Relaxed crystal structures

Li2Sr3Ge3 (Cmcm), relaxed in r2SCAN+rVV10:
{"group": "Cmcm", "cell": {"a": 4.81, "b": 10.533, "c": 15.818}, "sites": [["Li", "8f", 0, 0.2045, 0.0893], ["Sr", "4c", 0, 0.5991, 0.25], ["Sr", "8f", 0, 0.1098, 0.611], ["Ge", "4c", 0, 0.2945, 0.25], ["Ge", "8f", 0, 0.4012, 0.5399]]}

SrGe (Cmcm), relaxed in r2SCAN+rVV10:
{"group": "Cmcm", "cell": {"a": 4.809, "b": 11.326, "c": 4.17}, "sites": [["Sr", "4c", 0, 0.3632, 0.25], ["Ge", "4c", 0, 0.0705, 0.25]]}

Sr3Ge2N2 (P21/m), relaxed in r2SCAN+rVV10:
{"group": "P2_1/m", "cell": {"a": 8.999, "b": 3.865, "c": 10.347, "beta": 120.99}, "sites": [["Sr", "2e", 0.2338, 0.75, 0.3529], ["Sr", "2e", 0.6269, 0.75, 0.9432], ["Sr", "2e", 0.8494, 0.25, 0.3294], ["Ge", "2e", 0.9722, 0.25, 0.0568], ["Ge", "2e", 0.4095, 0.25, 0.6515], ["N", "2e", 0.1774, 0.25, 0.4931], ["N", "2e", 0.3956, 0.25, 0.8261]]}

Sr6Ge5N2 (Pmmn), relaxed in r2SCAN+rVV10:
{"group": "Pmmn", "origin": 2, "cell": {"a": 4.008, "b": 17.912, "c": 9.064}, "sites": [["Sr", "2b", 0.25, 0.75, 0.6612], ["Sr", "2a", 0.25, 0.25, 0.7407], ["Sr", "4e", 0.25, 0.6101, 0.9631], ["Sr", "4e", 0.25, 0.4341, 0.3866], ["Ge", "2a", 0.25, 0.25, 0.0801], ["Ge", "4e", 0.25, 0.4448, 0.7633], ["Ge", "4e", 0.25, 0.6195, 0.354], ["N", "4e", 0.25, 0.3333, 0.2076]]}

Sr4Ge3N2 (P21/m), relaxed in r2SCAN+rVV10:
{"group": "P2_1/m", "cell": {"a": 8.988, "b": 3.933, "c": 12.086, "beta": 98.36}, "sites": [["Sr", "2e", 0.6979, 0.25, 0.1052], ["Sr", "2e", 0.0733, 0.75, 0.125], ["Sr", "2e", 0.4348, 0.75, 0.3319], ["Sr", "2e", 0.0975, 0.25, 0.399], ["Ge", "2e", 0.3413, 0.25, 0.1166], ["Ge", "2e", 0.7231, 0.25, 0.4188], ["Ge", "2e", 0.8171, 0.75, 0.3204], ["N", "2e", 0.1777, 0.25, 1.0013], ["N", "2e", 0.2534, 0.25, 0.2486]]}

Sr3GeS2 (C2/m), relaxed in r2SCAN+rVV10:
{"group": "C2/m", "cell": {"a": 16.495, "b": 4.093, "c": 11.39, "beta": 118.15}, "sites": [["Sr", "4i", 0.8574, 0, 0.8577], ["Sr", "4i", 0.5556, 0, 0.7939], ["Sr", "4i", 0.1446, 0, 0.5293], ["Ge", "4i", 0.2186, 0, 0.9206], ["S", "2b", 0, 0.5, 0], ["S", "2d", 0, 0.5, 0.5], ["S", "4i", 0.3459, 0, 0.6504]]}

LiSr2Ge3 (Fddd), relaxed in r2SCAN+rVV10:
{"group": "Fddd", "origin": 2, "cell": {"a": 8.634, "b": 15, "c": 18.255}, "sites": [["Li", "16f", 0.125, 0.4578, 0.125], ["Sr", "16g", 0.125, 0.125, 0.247], ["Sr", "16g", 0.125, 0.125, 0.5012], ["Ge", "16f", 0.125, 0.2914, 0.125], ["Ge", "32h", 0.3731, 0.2081, 0.1276]]}

Sr3Ge2P2 (P21/m), relaxed in r2SCAN+rVV10:
{"group": "P2_1/m", "cell": {"a": 9.743, "b": 4.221, "c": 11.945, "beta": 121.96}, "sites": [["Sr", "2e", 0.2038, 0.75, 0.3035], ["Sr", "2e", 0.665, 0.75, 0.9567], ["Sr", "2e", 0.8264, 0.25, 0.3458], ["Ge", "2e", 0.9751, 0.25, 0.0488], ["Ge", "2e", 0.4476, 0.25, 0.6565], ["P", "2e", 0.1868, 0.25, 0.4726], ["P", "2e", 0.4079, 0.25, 0.8313]]}

Sr14Ge11N6 (Pmmn), relaxed in r2SCAN+rVV10:
{"group": "Pmmn", "origin": 2, "cell": {"a": 3.964, "b": 41.82, "c": 9.022}, "sites": [["Sr", "4e", 0.25, 0.4702, 0.6769], ["Sr", "4e", 0.25, 0.5356, 0.951], ["Sr", "4e", 0.25, 0.5943, 0.63], ["Sr", "4e", 0.25, 0.386, 0.0199], ["Sr", "4e", 0.25, 0.3105, 0.4388], ["Sr", "4e", 0.25, 0.671, 0.2114], ["Sr", "2b", 0.25, 0.75, 0.858], ["Sr", "2a", 0.25, 0.25, 0.7425], ["Ge", "4e", 0.25, 0.4667, 0.3175], ["Ge", "4e", 0.25, 0.3809, 0.6417], ["Ge", "4e", 0.25, 0.5912, 0.2451], ["Ge", "4e", 0.25, 0.6663, 0.834], ["Ge", "4e", 0.25, 0.3062, 0.047], ["Ge", "2b", 0.25, 0.75, 0.5182], ["N", "4e", 0.25, 0.4997, 0.1768], ["N", "4e", 0.25, 0.4288, 0.2046], ["N", "4e", 0.25, 0.7144, 0.3904]]}

Sr7Ge5N4 (P21/m), relaxed in r2SCAN+rVV10:
{"group": "P2_1/m", "cell": {"a": 8.991, "b": 3.902, "c": 20.933, "beta": 95.22}, "sites": [["Sr", "2e", 0.6766, 0.25, 0.2746], ["Sr", "2e", 0.3061, 0.75, 0.2841], ["Sr", "2e", 0.0121, 0.75, 0.4027], ["Sr", "2e", 0.3706, 0.25, 0.4412], ["Sr", "2e", 0.0068, 0.75, 0.1515], ["Sr", "2e", 0.3744, 0.25, 0.14], ["Sr", "2e", 0.6658, 0.25, 0.0242], ["Ge", "2e", 0.0352, 0.25, 0.279], ["Ge", "2e", 0.7525, 0.25, 0.4545], ["Ge", "2e", 0.6273, 0.75, 0.3979], ["Ge", "2e", 0.6456, 0.75, 0.1479], ["Ge", "2e", 0.0656, 0.25, 0.0245], ["N", "2e", 0.1594, 0.25, 0.2113], ["N", "2e", 0.1687, 0.25, 0.3539], ["N", "2e", 0.5195, 0.75, 0.2141], ["N", "2e", 0.5152, 0.75, 0.0731]]}

Sr14Ge11N6 (Pmn21), relaxed in r2SCAN+rVV10:
{"group": "Pmn2_1", "cell": {"a": 3.966, "b": 9.04, "c": 41.746}, "sites": [["Sr", "2a", 0, 0.5863, 0.0312], ["Sr", "2a", 0, 0.0419, 0.536], ["Sr", "2a", 0, 0.7263, 0.5933], ["Sr", "2a", 0, 0.9517, 0.1171], ["Sr", "2a", 0, 0.2519, 0.1759], ["Sr", "2a", 0, 0.351, 0.6776], ["Sr", "2a", 0, 0.9483, 0.2369], ["Sr", "2a", 0, 0.6996, 0.7557], ["Sr", "2a", 0, 0.1099, 0.8264], ["Sr", "2a", 0, 0.5164, 0.3155], ["Sr", "2a", 0, 0.5379, 0.9073], ["Sr", "2a", 0, 0.1092, 0.3871], ["Sr", "2a", 0, 0.7699, 0.4689], ["Sr", "2a", 0, 0.8559, 0.9651], ["Ge", "2a", 0, 0.2255, 0.0318], ["Ge", "2a", 0, 0.5495, 0.1198], ["Ge", "2a", 0, 0.3308, 0.5946], ["Ge", "2a", 0, 0.0087, 0.6776], ["Ge", "2a", 0, 0.3238, 0.7629], ["Ge", "2a", 0, 0.5608, 0.2345], ["Ge", "2a", 0, 0.1498, 0.3065], ["Ge", "2a", 0, 0.743, 0.8365], ["Ge", "2a", 0, 0.7319, 0.3779], ["Ge", "2a", 0, 0.1571, 0.9065], ["Ge", "2a", 0, 0.4106, 0.4677], ["N", "2a", 0, 0.0861, 0.9986], ["N", "2a", 0, 0.1111, 0.0692], ["N", "2a", 0, 0.8824, 0.6421], ["N", "2a", 0, 0.88, 0.713], ["N", "2a", 0, 0.2727, 0.5014], ["N", "2a", 0, 0.2931, 0.4302]]}
